Relaxed crystal structures

SrZnPH (P4/nmm), relaxed in HSE06:
{"group": "P4/nmm", "origin": 2, "cell": {"a": 4.026, "c": 8.877}, "sites": [["Sr", "2c", 0.25, 0.25, 0.342], ["Zn", "2a", 0.75, 0.25, 0], ["P", "2c", 0.25, 0.25, 0.835], ["H", "2b", 0.75, 0.25, 0.5]]}

SrZn2Sb2 (P-3m1), relaxed in HSE06:
{"group": "P-3m1", "cell": {"a": 4.523, "c": 7.751}, "sites": [["Sr", "1a", 0, 0, 0], ["Zn", "2d", "1/3", "2/3", 0.633], ["Sb", "2d", "1/3", "2/3", 0.2701]]}

SrZnSi (P63/mmc), relaxed in HSE06:
{"group": "P6_3/mmc", "cell": {"a": 4.311, "c": 8.99}, "sites": [["Sr", "2a", 0, 0, 0], ["Zn", "2d", "1/3", "2/3", 0.75], ["Si", "2c", "1/3", "2/3", 0.25]]}

Rb2SrZnBi2 (R-3m), relaxed in HSE06:
{"group": "R-3m", "cell": {"a": 5.966, "c": 24.241}, "sites": [["Rb", "6c", 0, 0, 0.2778], ["Sr", "3b", 0, 0, 0.5], ["Zn", "3a", 0, 0, 0], ["Bi", "6c", 0, 0, 0.1075]]}

SrZn3Te4 (I-42m), relaxed in HSE06:
{"group": "I-42m", "cell": {"a": 6.563, "c": 12.592}, "sites": [["Sr", "2a", 0, 0, 0], ["Zn", "2b", 0, 0, 0.5], ["Zn", "4d", 0, 0.5, 0.25], ["Te", "8i", 0.2828, 0.2828, 0.1397]]}

SrTe (F-43m), relaxed in HSE06:
{"group": "F-43m", "cell": {"a": 7.448}, "sites": [["Sr", "4a", 0, 0, 0], ["Te", "4c", 0.25, 0.25, 0.25]]}

Rb2SrZnBi2 (I-4m2), relaxed in HSE06:
{"group": "I-4m2", "cell": {"a": 5.41, "c": 18.485}, "sites": [["Rb", "4e", 0, 0, 0.4006], ["Sr", "2c", 0, 0.5, 0.25], ["Zn", "2a", 0, 0, 0], ["Bi", "4e", 0, 0, 0.1404]]}

K2SrZnBi2 (I-4m2), relaxed in HSE06:
{"group": "I-4m2", "cell": {"a": 5.206, "c": 18.841}, "sites": [["K", "4e", 0, 0, 0.4033], ["Sr", "2c", 0, 0.5, 0.25], ["Zn", "2a", 0, 0, 0], ["Bi", "4e", 0, 0, 0.1372]]}

K2SrZnBi2 (R-3m), relaxed in HSE06:
{"group": "R-3m", "cell": {"a": 5.792, "c": 24.527}, "sites": [["K", "6c", 0, 0, 0.275], ["Sr", "3b", 0, 0, 0.5], ["Zn", "3a", 0, 0, 0], ["Bi", "6c", 0, 0, 0.106]]}

Na2SrZnBi2 (R-3m), relaxed in HSE06:
{"group": "R-3m", "cell": {"a": 5.363, "c": 25.642}, "sites": [["Na", "6c", 0, 0, 0.2663], ["Sr", "3b", 0, 0, 0.5], ["Zn", "3a", 0, 0, 0], ["Bi", "6c", 0, 0, 0.1008]]}
